Relaxed structures: Pm-3m TmMg(111) on Pnma MgB4(001)

2 cells of TmMg(111) on 2 of MgB4(001), with [10-1] along [100]; the film is strained by +3.5% and −4.3% in the plane and +0.4% along its normal. The learned potential PET-MAD placed the film on the substrate, for up to three pairs of terminations. DFT then relaxed up to 6 Å on each side of the interface, with the rest of the substrate held and the rest of the film rigid, and the same atoms of each slab alone.

The interface (96 B, 36 Mg and 12 Tm atoms), relaxed in r2SCAN+rVV10:
144
Lattice="0 5.4674 0 -8.7544 0 0 0 0 48" pbc="T T F"
Mg -7.672 5.264 6.898
Mg -3.294 5.264 6.898
B -5.475 1.112 6.977
B -1.098 1.112 6.977
B -5.474 2.818 7.188
B -1.097 2.818 7.188
B -8.482 1.961 7.557
B -6.846 1.961 7.556
B -4.105 1.961 7.557
B -2.468 1.961 7.556
B -6.325 3.457 8.508
B -4.624 3.457 8.508
B -1.948 3.457 8.508
B -0.247 3.457 8.508
Mg -5.473 0.227 9.079
Mg -1.095 0.227 9.079
B -7.664 2.44 9.168
B -3.287 2.44 9.168
B -7.663 4.262 9.165
B -3.286 4.262 9.165
B -7.663 1.515 10.619
B -3.286 1.515 10.619
Mg -5.468 2.982 10.735
Mg -1.091 2.982 10.735
B -7.662 5.162 10.657
B -3.285 5.162 10.657
B -6.312 0.724 11.288
B -4.636 0.723 11.288
B -1.935 0.724 11.288
B -0.259 0.723 11.288
B -8.5 4.737 12.22
B -6.82 4.737 12.22
B -4.123 4.737 12.22
B -2.443 4.737 12.22
B -5.471 0.286 12.848
B -1.094 0.286 12.848
Mg -7.66 2.49 12.782
Mg -3.283 2.49 12.782
B -5.471 3.94 12.882
B -1.094 3.94 12.882
B -5.471 1.206 14.326
B -1.094 1.206 14.326
B -5.471 3.02 14.36
B -1.094 3.02 14.36
Mg -7.66 5.224 14.427
Mg -3.283 5.224 14.427
B -8.5 2.004 14.989
B -6.82 2.004 14.989
B -4.123 2.004 14.989
B -2.443 2.004 14.989
B -6.311 3.464 15.916
B -4.632 3.464 15.916
B -1.934 3.464 15.916
B -0.254 3.464 15.916
Mg -5.471 0.244 16.478
Mg -1.094 0.244 16.478
B -7.66 2.448 16.545
B -3.283 2.448 16.545
B -7.66 4.261 16.579
B -3.283 4.261 16.579
B -7.66 1.527 18.023
B -3.283 1.527 18.023
Mg -5.471 2.977 18.123
Mg -1.094 2.977 18.123
B -7.66 5.181 18.057
B -3.283 5.181 18.057
B -6.311 0.73 18.685
B -4.632 0.73 18.685
B -1.934 0.73 18.685
B -0.254 0.73 18.685
B -8.5 4.737 19.613
B -6.82 4.737 19.613
B -4.123 4.737 19.613
B -2.443 4.737 19.613
B -5.471 0.286 20.241
B -1.094 0.286 20.241
Mg -7.66 2.49 20.175
Mg -3.283 2.49 20.175
B -5.471 3.94 20.276
B -1.094 3.94 20.276
B -5.471 1.206 21.719
B -1.094 1.206 21.719
B -5.471 3.02 21.753
B -1.094 3.02 21.753
Mg -7.66 5.224 21.82
Mg -3.283 5.224 21.82
B -8.5 2.004 22.382
B -6.82 2.004 22.382
B -4.123 2.004 22.382
B -2.443 2.004 22.382
B -4.641 3.45 23.326
B -6.313 3.455 23.321
B -1.939 3.462 23.304
B -0.26 3.459 23.319
Mg -1.101 0.236 23.848
Mg -5.459 0.248 23.876
B -7.672 2.439 23.95
B -3.285 2.451 23.934
B -3.293 4.261 23.95
B -7.661 4.251 23.986
B -3.289 1.548 25.405
B -3.303 5.179 25.413
B -7.681 1.538 25.457
Mg -1.123 2.982 25.54
B -7.654 5.153 25.485
Mg -5.692 3.005 25.628
B -1.958 0.717 26.037
B -0.283 0.709 26.049
B -6.319 0.753 26.101
B -4.637 0.758 26.066
B -2.449 4.717 26.938
B -4.137 4.743 26.975
B -8.497 4.76 27.048
B -6.816 4.798 27.059
B -5.411 0.331 27.647
B -1.147 0.267 27.593
Mg -3.385 2.554 27.601
B -1.111 3.98 27.749
B -5.451 4.025 27.809
Mg -8.327 1.988 27.955
Tm -3.168 5.455 29.228
Mg -5.754 1.901 29.449
Tm -7.515 4.58 29.401
Mg -1.598 2.943 29.989
Tm -4.329 3.678 31.523
Tm -8.258 1.364 31.566
Mg -2.622 1.021 32.346
Mg -7.12 3.988 32.602
Tm -1.353 3.801 33.341
Tm -5.589 1.139 33.44
Mg -8.672 1.104 34.586
Mg -4.295 3.838 34.586
Tm -2.836 1.104 35.669
Tm -7.213 3.838 35.669
Mg -5.814 1.102 36.736
Mg -1.436 3.836 36.736
Tm -0.033 1.098 37.902
Tm -4.41 3.832 37.902
Mg -2.983 1.096 39.096
Mg -7.36 3.829 39.096
Tm -5.956 1.094 39.941
Tm -1.579 3.828 39.941
Mg -0.219 1.094 40.987
Mg -4.596 3.828 40.987

The strained slab of Pm-3m TmMg(111) alone (12 Mg and 12 Tm atoms), relaxed in r2SCAN+rVV10:
24
Lattice="0 5.4674 0 -8.7544 0 0 0 0 25.6" pbc="T T F"
Tm -2.739 1.107 7.054
Tm -7.132 3.835 7.056
Mg -5.704 1.101 8.05
Mg -1.332 3.841 8.062
Tm -8.687 1.106 9.059
Tm -4.318 3.835 9.059
Mg -2.92 1.101 10.198
Mg -7.3 3.838 10.201
Tm -5.911 1.103 11.276
Tm -1.536 3.834 11.28
Mg -0.146 1.101 12.325
Mg -4.523 3.834 12.325
Tm -3.064 1.101 13.407
Tm -7.441 3.834 13.407
Mg -6.041 1.099 14.475
Mg -1.664 3.833 14.475
Tm -0.261 1.095 15.641
Tm -4.638 3.829 15.641
Mg -3.211 1.092 16.834
Mg -7.588 3.826 16.834
Tm -6.184 1.091 17.679
Tm -1.807 3.825 17.679
Mg -0.447 1.091 18.726
Mg -4.824 3.824 18.726

The interface (96 B, 36 Mg and 12 Tm atoms), relaxed in r2SCAN+rVV10:
144
Lattice="0 5.4674 0 -8.7544 0 0 0 0 48" pbc="T T F"
B -6.269 3.407 6.983
B -4.681 3.407 6.976
B -1.892 3.407 6.983
B -0.304 3.407 6.976
Mg -5.467 0.262 7.264
Mg -1.089 0.262 7.264
B -7.664 4.269 7.44
B -3.287 4.269 7.44
B -7.665 2.529 7.514
B -3.288 2.529 7.514
B -7.665 1.495 8.873
B -3.287 1.495 8.873
B -7.663 5.174 8.933
B -3.286 5.174 8.933
Mg -5.459 2.933 9.117
Mg -1.082 2.933 9.117
B -6.313 0.696 9.563
B -4.636 0.695 9.564
B -1.935 0.696 9.563
B -0.259 0.695 9.564
B -8.498 4.727 10.505
B -6.824 4.728 10.505
B -4.121 4.727 10.505
B -2.446 4.728 10.505
B -5.473 0.293 11.139
B -1.096 0.293 11.139
Mg -7.654 2.452 11.054
Mg -3.276 2.452 11.054
B -5.472 3.953 11.197
B -1.095 3.953 11.197
B -5.471 1.206 12.625
B -1.094 1.206 12.625
B -5.471 3.02 12.66
B -1.094 3.02 12.66
Mg -7.66 5.224 12.726
Mg -3.283 5.224 12.726
B -8.5 2.004 13.288
B -6.82 2.004 13.288
B -4.123 2.004 13.288
B -2.443 2.004 13.288
B -6.311 3.464 14.215
B -4.632 3.464 14.215
B -1.934 3.464 14.215
B -0.254 3.464 14.215
Mg -5.471 0.244 14.778
Mg -1.094 0.244 14.778
B -7.66 2.448 14.844
B -3.283 2.448 14.844
B -7.66 4.261 14.878
B -3.283 4.261 14.878
B -7.66 1.527 16.322
B -3.283 1.527 16.322
Mg -5.471 2.977 16.422
Mg -1.094 2.977 16.422
B -7.66 5.181 16.356
B -3.283 5.181 16.356
B -6.311 0.73 16.985
B -4.632 0.73 16.985
B -1.934 0.73 16.985
B -0.254 0.73 16.985
B -8.5 4.737 17.912
B -6.82 4.737 17.912
B -4.123 4.737 17.912
B -2.443 4.737 17.912
B -5.471 0.286 18.541
B -1.094 0.286 18.541
Mg -7.66 2.49 18.474
Mg -3.283 2.49 18.474
B -5.471 3.94 18.575
B -1.094 3.94 18.575
B -5.471 1.206 20.018
B -1.094 1.206 20.018
B -5.471 3.02 20.053
B -1.094 3.02 20.053
Mg -7.66 5.224 20.119
Mg -3.283 5.224 20.119
B -8.5 2.004 20.681
B -6.82 2.004 20.681
B -4.123 2.004 20.681
B -2.443 2.004 20.681
B -6.311 3.464 21.609
B -4.632 3.464 21.609
B -1.934 3.464 21.609
B -0.254 3.464 21.609
Mg -5.471 0.244 22.171
Mg -1.094 0.244 22.171
B -7.66 2.448 22.237
B -3.283 2.448 22.237
B -7.66 4.261 22.271
B -3.283 4.261 22.271
B -7.673 1.502 23.683
B -3.284 1.546 23.733
Mg -1.293 3.03 23.826
B -7.674 5.164 23.758
B -3.272 5.187 23.755
Mg -5.501 2.983 23.86
B -4.639 0.736 24.337
B -6.322 0.717 24.354
B -1.949 0.732 24.416
B -0.263 0.714 24.395
B -6.819 4.756 25.337
B -4.122 4.772 25.285
B -8.496 4.773 25.38
B -2.469 4.784 25.368
Mg -7.963 2.482 25.71
B -5.443 0.353 25.881
B -1.095 0.277 25.997
B -1.134 3.95 26.031
B -5.435 4.004 25.997
Mg -3.278 2.496 26.054
B -5.451 1.322 27.33
B -1.078 1.219 27.435
B -1.124 2.908 27.428
B -5.366 3.082 27.52
B -6.823 2.213 27.569
Mg -3.803 5.269 27.568
Mg -7.024 4.774 27.776
B -8.391 2.182 27.963
B -2.379 2.005 28.311
B -4.119 2.098 28.316
Tm -1.206 4.718 29.001
Tm -6.317 1.641 29.705
Mg -4.572 4.074 30.027
Mg -0.518 1.947 30.142
Tm -3.324 1.387 30.962
Tm -7.533 4.456 31.449
Mg -1.829 4.217 32.233
Mg -6.111 1.66 32.637
Tm -0.432 1.529 33.332
Tm -4.755 4.352 33.366
Mg -3.392 1.566 34.518
Mg -7.769 4.299 34.518
Tm -6.31 1.566 35.6
Tm -1.933 4.299 35.6
Mg -0.533 1.564 36.668
Mg -4.91 4.298 36.668
Tm -3.507 1.56 37.834
Tm -7.884 4.293 37.834
Mg -6.457 1.557 39.027
Mg -2.079 4.291 39.027
Tm -0.676 1.556 39.873
Tm -5.053 4.289 39.873
Mg -3.693 1.556 40.919
Mg -8.07 4.289 40.919

The interface (96 B, 36 Mg and 12 Tm atoms), relaxed in r2SCAN+rVV10:
144
Lattice="0 5.4674 0 -8.7544 0 0 0 0 48" pbc="T T F"
Mg -7.672 5.264 6.722
Mg -3.294 5.264 6.722
B -5.475 1.112 6.801
B -1.098 1.112 6.801
B -5.474 2.818 7.012
B -1.097 2.818 7.012
B -8.482 1.961 7.381
B -6.846 1.961 7.379
B -4.105 1.961 7.381
B -2.468 1.961 7.379
B -6.325 3.457 8.332
B -4.624 3.457 8.332
B -1.948 3.457 8.332
B -0.247 3.457 8.332
Mg -5.473 0.227 8.903
Mg -1.095 0.227 8.903
B -7.664 2.44 8.992
B -3.287 2.44 8.992
B -7.663 4.262 8.989
B -3.286 4.262 8.989
B -7.663 1.515 10.443
B -3.286 1.515 10.443
B -7.662 5.162 10.481
B -3.285 5.162 10.481
Mg -5.468 2.982 10.559
Mg -1.091 2.982 10.559
B -6.312 0.724 11.112
B -4.636 0.723 11.112
B -1.935 0.724 11.112
B -0.259 0.723 11.112
B -8.5 4.737 12.044
B -6.82 4.737 12.044
B -4.123 4.737 12.044
B -2.443 4.737 12.044
Mg -7.66 2.49 12.606
Mg -3.283 2.49 12.606
B -5.471 0.286 12.672
B -1.094 0.286 12.672
B -5.471 3.94 12.706
B -1.094 3.94 12.706
B -5.471 1.206 14.15
B -1.094 1.206 14.15
B -5.471 3.02 14.184
B -1.094 3.02 14.184
Mg -7.66 5.224 14.251
Mg -3.283 5.224 14.251
B -8.5 2.004 14.813
B -6.82 2.004 14.813
B -4.123 2.004 14.813
B -2.443 2.004 14.813
B -6.311 3.464 15.74
B -4.632 3.464 15.74
B -1.934 3.464 15.74
B -0.254 3.464 15.74
Mg -5.471 0.244 16.302
Mg -1.094 0.244 16.302
B -7.66 2.448 16.369
B -3.283 2.448 16.369
B -7.66 4.261 16.403
B -3.283 4.261 16.403
B -7.66 1.527 17.847
B -3.283 1.527 17.847
Mg -5.471 2.977 17.947
Mg -1.094 2.977 17.947
B -7.66 5.181 17.881
B -3.283 5.181 17.881
B -6.311 0.73 18.509
B -4.632 0.73 18.509
B -1.934 0.73 18.509
B -0.254 0.73 18.509
B -8.5 4.737 19.437
B -6.82 4.737 19.437
B -4.123 4.737 19.437
B -2.443 4.737 19.437
Mg -7.66 2.49 19.999
Mg -3.283 2.49 19.999
B -5.471 0.286 20.065
B -1.094 0.286 20.065
B -5.471 3.94 20.099
B -1.094 3.94 20.099
B -5.471 1.206 21.543
B -1.094 1.206 21.543
B -5.471 3.02 21.577
B -1.094 3.02 21.577
Mg -7.66 5.224 21.644
Mg -3.283 5.224 21.644
B -8.5 2.004 22.206
B -6.82 2.004 22.206
B -4.123 2.004 22.206
B -2.443 2.004 22.206
B -4.631 3.458 23.136
B -1.931 3.459 23.129
B -0.252 3.458 23.146
B -6.306 3.456 23.151
Mg -5.491 0.246 23.715
Mg -1.085 0.239 23.686
B -7.654 2.442 23.769
B -3.283 2.446 23.758
B -7.653 4.256 23.818
B -3.279 4.258 23.778
B -3.283 1.531 25.233
B -3.279 5.169 25.247
B -7.655 1.539 25.253
B -7.649 5.182 25.312
Mg -5.413 2.978 25.414
Mg -1.132 2.992 25.365
B -4.622 0.722 25.901
B -1.931 0.719 25.861
B -0.261 0.738 25.886
B -6.305 0.741 25.95
B -4.118 4.7 26.788
B -2.448 4.71 26.796
B -8.513 4.768 26.847
B -6.824 4.801 26.967
Mg -7.731 2.494 27.402
B -5.375 0.286 27.5
B -1.175 0.324 27.452
Mg -3.161 2.288 27.528
B -5.433 3.964 27.573
B -1.123 3.959 27.58
Mg -8.316 5.151 29.054
Tm -3.285 4.962 29.206
Mg -5.598 2.129 29.284
Tm -0.783 2.346 30.019
Mg -3.415 2.278 31.445
Mg -7.151 4.903 31.503
Tm -1.538 5.003 32.345
Tm -6.279 2.19 32.656
Mg -4.643 4.952 33.359
Mg -0.393 2.264 33.536
Tm -3.298 2.237 34.648
Tm -7.675 4.971 34.648
Mg -6.216 2.237 35.731
Mg -1.839 4.971 35.731
Tm -0.449 2.235 36.825
Tm -4.826 4.969 36.825
Mg -3.429 2.236 37.961
Mg -7.806 4.969 37.961
Tm -6.406 2.231 39.102
Tm -2.029 4.965 39.102
Mg -0.64 2.233 40.107
Mg -5.017 4.967 40.107
Tm -3.607 2.23 41.178
Tm -7.985 4.964 41.178

The strained slab of Pm-3m TmMg(111) alone (12 Mg and 12 Tm atoms), relaxed in r2SCAN+rVV10:
24
Lattice="0 5.4674 0 -8.7544 0 0 0 0 25.92" pbc="T T F"
Mg -7.318 5.016 6.746
Mg -5.838 2.281 7.32
Tm -0.084 2.283 8.428
Tm -4.406 5.014 8.431
Mg -3.084 2.281 9.485
Mg -7.363 5.016 9.626
Tm -1.606 5.014 10.52
Tm -6.014 2.282 10.567
Mg -0.213 2.28 11.643
Mg -4.59 5.015 11.654
Tm -3.203 2.28 12.731
Tm -7.58 5.014 12.731
Mg -6.121 2.28 13.813
Mg -1.744 5.014 13.813
Tm -0.354 2.277 14.908
Tm -4.731 5.011 14.908
Mg -3.334 2.278 16.044
Mg -7.711 5.012 16.044
Tm -6.311 2.273 17.184
Tm -1.934 5.007 17.184
Mg -0.545 2.276 18.189
Mg -4.922 5.009 18.189
Tm -3.513 2.273 19.26
Tm -7.89 5.007 19.26
